Relaxed surfaces of TaPdNi2 (P21/m)

Miller indices refer to the conventional cell with roughly a = 4.7 Å, b = 5.3 Å, c = 12.9 Å, beta = 90.1°. A slab's termination, or an adsorbate's site, needn't be the most stable one. Unless it was free, the lattice is the bulk crystal's, which may come from another functional.

A (001) slab (12 Ni, 6 Pd and 6 Ta atoms), relaxed in RPBE:
24
Lattice="4.7413 0 0 0 5.3396 0 0 0 25.7029" pbc="T T F"
Pd 0.74 4.005 7.314
Pd 3.116 2.676 7.485
Pd 3.116 5.334 7.485
Ta 0.717 1.335 7.78
Ni 3.953 1.335 9.748
Ni 1.582 2.683 9.732
Ta 4.039 4.005 9.681
Ni 1.582 5.327 9.732
Ni 3.123 0.008 11.791
Ta 0.727 1.335 11.826
Ni 3.123 2.662 11.791
Ni 0.84 4.005 11.807
Ni 3.903 1.335 13.895
Ni 1.62 2.678 13.912
Ta 4.016 4.005 13.877
Ni 1.62 5.332 13.912
Ni 3.162 0.013 15.971
Ta 0.705 1.335 16.022
Ni 3.162 2.657 15.971
Ni 0.79 4.005 15.955
Ta 4.026 4.005 17.923
Pd 1.628 0.006 18.218
Pd 1.628 2.664 18.218
Pd 4.003 1.335 18.389

A (001) slab with C added as an adsorbate (1 C, 24 Ni, 12 Pd and 12 Ta atoms), relaxed in RPBE with the first 24 atoms held:
49
Lattice="4.7413 5.3396 0 -4.7413 5.3396 0 0 0 25.7029" pbc="T T F"
Pd 0.74 4.005 6.064
Pd 0.74 9.344 6.064
Pd -1.626 2.676 6.235
Pd -1.626 5.334 6.235
Pd 3.116 5.334 6.235
Pd -1.626 8.015 6.235
Ta 0.717 1.335 6.53
Ta 0.717 6.675 6.53
Ta -0.702 4.005 8.431
Ta -0.702 9.344 8.431
Ni -0.788 1.335 8.498
Ni 1.582 2.683 8.482
Ni -3.159 5.327 8.482
Ni 1.582 5.327 8.482
Ni -0.788 6.675 8.498
Ni 1.582 8.022 8.482
Ni -1.618 2.662 10.541
Ni -1.618 5.347 10.541
Ni 3.123 5.347 10.541
Ni -1.618 8.002 10.541
Ta 0.727 1.335 10.576
Ni 0.84 4.005 10.557
Ta 0.727 6.675 10.576
Ni 0.84 9.344 10.557
Ni -0.83 1.345 12.634
Ta -0.724 4.005 12.626
Ni -0.83 6.665 12.634
Ta -0.721 9.344 12.648
Ni 1.61 2.675 12.652
Ni -3.123 5.326 12.672
Ni 1.61 5.335 12.652
Ni 1.618 8.023 12.672
Ni -1.595 2.657 14.735
Ni 0.807 4.005 14.697
Ni -1.595 5.353 14.735
Ni 3.117 5.4 14.682
Ni -1.625 7.949 14.682
Ni 0.752 9.344 14.745
Ta 0.689 1.316 14.76
Ta 0.689 6.693 14.76
Ta -0.708 4.005 16.655
Ta -0.905 9.344 16.705
Pd 1.58 2.645 16.992
Pd 1.58 5.364 16.992
Pd -0.755 1.321 17.094
Pd -3.048 5.334 17.125
Pd -0.755 6.688 17.094
Pd 1.693 8.015 17.125
C 0.58 9.344 18.076

A (001) slab with C added as an adsorbate (1 C, 24 Ni, 12 Pd and 12 Ta atoms), relaxed in RPBE with the first 24 atoms held:
49
Lattice="4.7413 5.3396 0 -4.7413 5.3396 0 0 0 25.7029" pbc="T T F"
Pd 0.74 4.005 6.064
Pd 0.74 9.344 6.064
Pd -1.626 2.676 6.235
Pd -1.626 5.334 6.235
Pd 3.116 5.334 6.235
Pd -1.626 8.015 6.235
Ta 0.717 1.335 6.53
Ta 0.717 6.675 6.53
Ta -0.702 4.005 8.431
Ta -0.702 9.344 8.431
Ni -0.788 1.335 8.498
Ni 1.582 2.683 8.482
Ni -3.159 5.327 8.482
Ni 1.582 5.327 8.482
Ni -0.788 6.675 8.498
Ni 1.582 8.022 8.482
Ni -1.618 2.662 10.541
Ni -1.618 5.347 10.541
Ni 3.123 5.347 10.541
Ni -1.618 8.002 10.541
Ta 0.727 1.335 10.576
Ni 0.84 4.005 10.557
Ta 0.727 6.675 10.576
Ni 0.84 9.344 10.557
Ni -0.845 1.339 12.631
Ni 1.616 2.675 12.649
Ta -0.723 4.003 12.633
Ni 1.602 5.33 12.648
Ni -0.841 6.664 12.646
Ta -0.724 9.34 12.644
Ni -3.111 5.317 12.66
Ni 1.616 8.009 12.663
Ta 0.704 1.317 14.75
Ni -1.591 2.655 14.732
Ni 0.814 3.996 14.699
Ni -1.586 5.356 14.746
Ni 3.112 5.397 14.666
Ni -1.587 7.992 14.702
Ni 0.798 9.322 14.698
Ta 0.689 6.676 14.763
Ta -0.711 3.981 16.696
Ta -0.748 9.375 16.739
Pd 1.632 5.299 16.945
Pd 1.622 2.625 16.956
Pd -3.127 5.286 16.967
Pd -0.721 1.308 17.078
Pd 1.718 7.943 17.1
Pd -0.789 6.567 17.225
C 0.052 8.146 18.132

A (001) slab with O added as an adsorbate (24 Ni, 1 O, 12 Pd and 12 Ta atoms), relaxed in RPBE with the first 24 atoms held:
49
Lattice="4.7413 5.3396 0 -4.7413 5.3396 0 0 0 25.7029" pbc="T T F"
Pd 0.74 4.005 6.064
Pd 0.74 9.344 6.064
Pd -1.626 2.676 6.235
Pd -1.626 5.334 6.235
Pd 3.116 5.334 6.235
Pd -1.626 8.015 6.235
Ta 0.717 1.335 6.53
Ta 0.717 6.675 6.53
Ta -0.702 4.005 8.431
Ta -0.702 9.344 8.431
Ni -0.788 1.335 8.498
Ni 1.582 2.683 8.482
Ni -3.159 5.327 8.482
Ni 1.582 5.327 8.482
Ni -0.788 6.675 8.498
Ni 1.582 8.022 8.482
Ni -1.618 2.662 10.541
Ni -1.618 5.347 10.541
Ni 3.123 5.347 10.541
Ni -1.618 8.002 10.541
Ta 0.727 1.335 10.576
Ni 0.84 4.005 10.557
Ta 0.727 6.675 10.576
Ni 0.84 9.344 10.557
Ni -0.861 1.345 12.639
Ni 1.618 2.689 12.643
Ni -3.115 5.331 12.65
Ni 1.618 5.321 12.643
Ni -0.861 6.664 12.639
Ni 1.626 8.018 12.65
Ta -0.723 9.344 12.612
Ta -0.72 4.005 12.683
Ta 0.707 1.35 14.733
Ni -1.569 2.665 14.731
Ni 0.867 4.005 14.705
Ni -1.569 5.344 14.731
Ni 3.152 5.356 14.686
Ta 0.707 6.659 14.733
Ni -1.59 7.993 14.686
Ni 0.793 9.344 14.667
Ta -0.729 9.344 16.63
Pd 1.618 2.661 16.944
Pd -3.137 5.346 16.903
Pd 1.618 5.349 16.944
Pd 1.604 8.003 16.903
Pd -0.752 1.295 17.049
Pd -0.752 6.714 17.049
Ta -0.722 4.005 17.126
O -1.112 4.005 18.839

A (001) slab (24 Ni, 12 Pd and 12 Ta atoms), relaxed in RPBE with the first 24 atoms held:
48
Lattice="4.7413 5.3396 0 -4.7413 5.3396 0 0 0 25.7029" pbc="T T F"
Pd 0.74 4.005 6.064
Pd 0.74 9.344 6.064
Pd -1.626 2.676 6.235
Pd -1.626 5.334 6.235
Pd 3.116 5.334 6.235
Pd -1.626 8.015 6.235
Ta 0.717 1.335 6.53
Ta 0.717 6.675 6.53
Ta -0.702 4.005 8.431
Ta -0.702 9.344 8.431
Ni -0.788 1.335 8.498
Ni 1.582 2.683 8.482
Ni -3.159 5.327 8.482
Ni 1.582 5.327 8.482
Ni -0.788 6.675 8.498
Ni 1.582 8.022 8.482
Ni -1.618 2.662 10.541
Ni -1.618 5.347 10.541
Ni 3.123 5.347 10.541
Ni -1.618 8.002 10.541
Ta 0.727 1.335 10.576
Ni 0.84 4.005 10.557
Ta 0.727 6.675 10.576
Ni 0.84 9.344 10.557
Ni -0.837 1.335 12.642
Ta -0.722 4.005 12.623
Ni -0.837 6.675 12.642
Ta -0.723 9.344 12.623
Ni 1.623 2.678 12.659
Ni -3.119 5.331 12.659
Ni 1.623 5.331 12.659
Ni 1.623 8.018 12.658
Ni -1.579 2.657 14.716
Ni 0.794 4.005 14.701
Ni -1.578 5.353 14.716
Ni 3.163 5.354 14.717
Ni -1.578 7.996 14.717
Ni 0.794 9.345 14.701
Ta 0.708 1.335 14.765
Ta 0.708 6.675 14.765
Ta -0.712 4.005 16.669
Ta -0.712 9.344 16.67
Pd 1.629 2.664 16.963
Pd -3.112 5.346 16.961
Pd 1.629 5.346 16.963
Pd 1.629 8.004 16.961
Pd -0.74 1.334 17.126
Pd -0.74 6.675 17.126
